Relaxed structures: Pm-3m Ca3BiN(100) on I4/mmm Sr4P2O(001)

2 cells of Ca3BiN(100) on 2 of Sr4P2O(001), with [001] along [010]; the film is strained by −1.7% and −1.7% in the plane and +1.0% along its normal. The learned potential PET-MAD placed the film on the substrate, for up to three pairs of terminations. DFT then relaxed up to 6 Å on each side of the interface, with the rest of the substrate held and the rest of the film rigid, and the same atoms of each slab alone.

The interface (10 Bi, 30 Ca, 10 N, 6 O, 12 P and 24 Sr atoms), relaxed in r2SCAN+rVV10:
92
Lattice="4.796 0 0 0 9.592 0 0 0 61.44" pbc="T T F"
Sr 0.003 0.01 6.603
Sr 0.003 4.805 6.603
P 2.391 2.393 7.169
P 2.391 7.189 7.169
O 4.795 4.795 9.195
O 4.795 9.591 9.195
Sr 2.397 0 9.312
Sr 4.793 2.398 9.315
Sr 2.397 4.796 9.312
Sr 4.793 7.194 9.315
P 2.398 2.398 11.523
P 2.398 7.194 11.523
Sr 0 0 12.159
Sr 0 4.796 12.159
Sr 2.398 2.398 14.551
Sr 2.398 7.194 14.551
P 0 0 15.187
P 0 4.796 15.187
Sr 2.398 0 17.342
Sr 0 2.398 17.342
O 2.398 2.398 17.342
Sr 2.398 4.796 17.342
Sr 0 7.194 17.342
O 2.398 7.194 17.342
P 0 0 19.497
P 0 4.796 19.497
Sr 2.398 2.398 20.133
Sr 2.398 7.194 20.133
Sr 0 0 22.525
Sr 0 4.796 22.525
P 2.398 2.398 23.161
P 2.398 7.194 23.161
O 0 0.003 25.145
Sr 0 7.195 25.167
Sr 2.397 0.054 25.269
Sr 2.398 4.754 25.399
Sr 0 2.403 25.541
O 0 4.825 25.562
P 2.397 7.208 27.433
P 2.399 2.373 27.647
Sr 4.793 9.267 27.908
Sr 0.003 5.152 28.118
Ca 4.783 1.932 30.3
Ca 2.392 8.695 30.3
N 4.788 9.356 30.264
Bi 2.389 2.163 32.623
Ca 4.789 9.124 32.684
Bi 2.39 6.816 32.837
Ca 4.787 4.615 32.883
Ca 4.787 2.08 35.125
Ca 2.389 4.49 35.227
N 4.787 4.496 35.181
Ca 4.788 6.919 35.246
Ca 2.39 9.303 35.151
N 4.788 9.303 35.177
Bi 2.39 2.105 37.64
Ca 4.788 4.503 37.64
Bi 2.39 6.901 37.64
Ca 4.788 9.299 37.64
Ca 4.788 2.105 40.103
Ca 2.39 4.503 40.103
N 4.788 4.503 40.103
Ca 4.788 6.901 40.103
Ca 2.39 9.299 40.103
N 4.788 9.299 40.103
Bi 2.39 2.105 42.566
Ca 4.788 4.503 42.566
Bi 2.39 6.901 42.566
Ca 4.788 9.299 42.566
Ca 4.788 2.105 45.029
Ca 2.39 4.503 45.029
N 4.788 4.503 45.029
Ca 4.788 6.901 45.029
Ca 2.39 9.299 45.029
N 4.788 9.299 45.029
Bi 2.39 2.105 47.493
Ca 4.788 4.503 47.493
Bi 2.39 6.901 47.493
Ca 4.788 9.299 47.493
Ca 4.788 2.122 49.871
N 4.788 4.515 49.906
Ca 2.39 9.292 49.926
Ca 2.39 4.502 49.972
Ca 4.79 6.878 50.014
N 4.788 9.284 49.964
Bi 2.387 2.042 52.246
Ca 4.786 9.455 52.289
Ca 4.787 4.251 52.444
Bi 2.388 6.96 52.552
Ca 2.388 3.939 54.839
N 4.785 4.517 54.768
Ca 4.79 6.616 54.766

The strained slab of Pm-3m Ca3BiN(100) alone (10 Bi, 30 Ca and 10 N atoms), relaxed in r2SCAN+rVV10:
50
Lattice="4.796 0 0 0 9.592 0 0 0 38.4" pbc="T T F"
Ca 2.392 8.843 6.936
Ca 4.789 1.926 7.049
N 4.787 9.416 7
Bi 2.39 2.236 9.224
Ca 4.789 9.124 9.329
Ca 4.789 4.728 9.488
Bi 2.391 6.906 9.505
Ca 4.789 2.152 11.75
Ca 2.391 4.574 11.849
N 4.789 4.561 11.803
Ca 2.391 9.362 11.797
N 4.789 9.379 11.834
Ca 4.789 6.988 11.891
Bi 2.391 2.179 14.274
Ca 4.789 4.577 14.274
Bi 2.391 6.975 14.274
Ca 4.789 9.373 14.274
Ca 4.789 2.179 16.738
Ca 2.391 4.577 16.738
N 4.789 4.577 16.738
Ca 4.789 6.975 16.738
Ca 2.391 9.373 16.738
N 4.789 9.373 16.738
Bi 2.391 2.179 19.201
Ca 4.789 4.577 19.201
Bi 2.391 6.975 19.201
Ca 4.789 9.373 19.201
Ca 4.789 2.179 21.664
Ca 2.391 4.577 21.664
N 4.789 4.577 21.664
Ca 4.789 6.975 21.664
Ca 2.391 9.373 21.664
N 4.789 9.373 21.664
Bi 2.391 2.179 24.127
Ca 4.789 4.577 24.127
Bi 2.391 6.975 24.127
Ca 4.789 9.373 24.127
Ca 4.79 2.196 26.505
N 4.789 4.588 26.541
Ca 2.392 4.575 26.606
Ca 4.791 6.951 26.649
Ca 2.392 9.365 26.561
N 4.79 9.357 26.599
Bi 2.389 2.116 28.88
Ca 4.787 9.528 28.924
Ca 4.789 4.324 29.078
Bi 2.39 7.033 29.186
N 4.787 4.59 31.402
Ca 4.792 6.689 31.401
Ca 2.389 4.012 31.474

The interface (10 Bi, 30 Ca, 10 N, 6 O, 12 P and 24 Sr atoms), relaxed in r2SCAN+rVV10:
92
Lattice="4.796 0 0 0 9.592 0 0 0 64" pbc="T T F"
Sr 0.003 0.01 7.575
Sr 0.003 4.805 7.575
P 2.391 2.393 8.141
P 2.391 7.189 8.141
O 4.795 4.795 10.167
O 4.795 9.591 10.167
Sr 2.397 0 10.284
Sr 4.793 2.398 10.287
Sr 2.397 4.796 10.284
Sr 4.793 7.194 10.287
P 2.398 2.398 12.495
P 2.398 7.194 12.495
Sr 0 0 13.131
Sr 0 4.796 13.131
Sr 2.398 2.398 15.523
Sr 2.398 7.194 15.523
P 0 0 16.159
P 0 4.796 16.159
Sr 2.398 0 18.314
Sr 0 2.398 18.314
O 2.398 2.398 18.314
Sr 2.398 4.796 18.314
Sr 0 7.194 18.314
O 2.398 7.194 18.314
P 0 0 20.469
P 0 4.796 20.469
Sr 2.398 2.398 21.105
Sr 2.398 7.194 21.105
Sr 0 0 23.497
Sr 0 4.796 23.497
P 2.398 2.398 24.133
P 2.398 7.194 24.133
Sr 4.795 2.412 26.182
O 0 0.008 26.312
Sr 2.398 -0.001 26.295
Sr 2.397 4.815 26.285
O 4.795 4.804 26.394
Sr 4.795 7.204 26.454
P 2.397 2.443 28.319
P 2.395 7.087 28.619
Sr 0.001 0.333 29.002
Sr 4.795 4.626 28.986
Ca 2.387 7.663 31.625
Bi 4.784 0.106 32.121
N 2.386 7.205 34.088
Ca 2.386 0.281 34.158
Ca 4.783 2.47 34.251
Ca 4.784 7.462 34.319
N 2.385 2.619 34.53
Ca 2.385 4.907 34.502
Bi 4.783 0.125 36.819
Ca 2.385 2.493 36.816
Bi 4.783 4.973 36.774
Ca 2.385 7.384 36.81
Ca 2.385 0.145 39.254
N 2.385 2.543 39.254
Ca 4.783 2.543 39.254
Ca 2.385 4.941 39.254
N 2.385 7.339 39.254
Ca 4.783 7.339 39.254
Bi 4.783 0.145 41.717
Ca 2.385 2.543 41.717
Bi 4.783 4.941 41.717
Ca 2.385 7.339 41.717
Ca 2.385 0.145 44.18
N 2.385 2.543 44.18
Ca 4.783 2.543 44.18
Ca 2.385 4.941 44.18
N 2.385 7.339 44.18
Ca 4.783 7.339 44.18
Bi 4.783 0.145 46.643
Ca 2.385 2.543 46.643
Bi 4.783 4.941 46.643
Ca 2.385 7.339 46.643
Ca 2.385 0.145 49.107
N 2.385 2.543 49.107
Ca 4.783 2.543 49.107
Ca 2.385 4.941 49.107
N 2.385 7.339 49.107
Ca 4.783 7.339 49.107
Bi 4.78 0.156 51.543
Bi 4.78 4.942 51.527
Ca 2.384 2.602 51.553
Ca 2.383 7.258 51.578
Ca 2.386 0.091 53.748
N 2.381 7.398 53.902
Ca 4.782 2.674 53.954
N 2.383 2.393 54.117
Ca 2.384 5.078 54.246
Ca 4.782 7.238 54.316
Ca 2.38 2.722 56.414
Bi 4.777 4.704 56.462

The strained slab of Pm-3m Ca3BiN(100) alone (10 Bi, 30 Ca and 10 N atoms), relaxed in r2SCAN+rVV10:
50
Lattice="4.796 0 0 0 9.592 0 0 0 38.4" pbc="T T F"
Ca 2.383 7.589 6.93
Bi 4.78 9.576 6.912
Ca 2.382 0.322 9.126
Ca 4.781 2.465 9.123
N 2.383 7.233 9.212
Ca 4.781 7.513 9.422
N 2.383 2.646 9.49
Ca 2.383 4.929 9.618
Bi 4.782 0.177 11.824
Ca 2.384 2.501 11.814
Bi 4.781 4.993 11.814
Ca 2.383 7.436 11.847
Ca 2.384 0.183 14.272
N 2.384 2.581 14.272
Ca 4.782 2.581 14.272
Ca 2.384 4.979 14.272
N 2.384 7.377 14.272
Ca 4.782 7.377 14.272
Bi 4.782 0.183 16.735
Ca 2.384 2.581 16.735
Bi 4.782 4.979 16.735
Ca 2.384 7.377 16.735
Ca 2.384 0.183 19.198
N 2.384 2.581 19.198
Ca 4.782 2.581 19.198
Ca 2.384 4.979 19.198
N 2.384 7.377 19.198
Ca 4.782 7.377 19.198
Bi 4.782 0.183 21.661
Ca 2.384 2.581 21.661
Bi 4.782 4.979 21.661
Ca 2.384 7.377 21.661
Ca 2.384 0.183 24.124
N 2.384 2.581 24.124
Ca 4.782 2.581 24.124
Ca 2.384 4.979 24.124
N 2.384 7.377 24.124
Ca 4.782 7.377 24.124
Bi 4.779 4.979 26.545
Bi 4.779 0.194 26.561
Ca 2.383 2.64 26.571
Ca 2.382 7.296 26.595
Ca 2.385 0.129 28.766
N 2.38 7.436 28.92
Ca 4.781 2.712 28.972
N 2.382 2.43 29.134
Ca 2.383 5.116 29.264
Ca 4.781 7.276 29.334
Ca 2.379 2.76 31.432
Bi 4.776 4.742 31.48
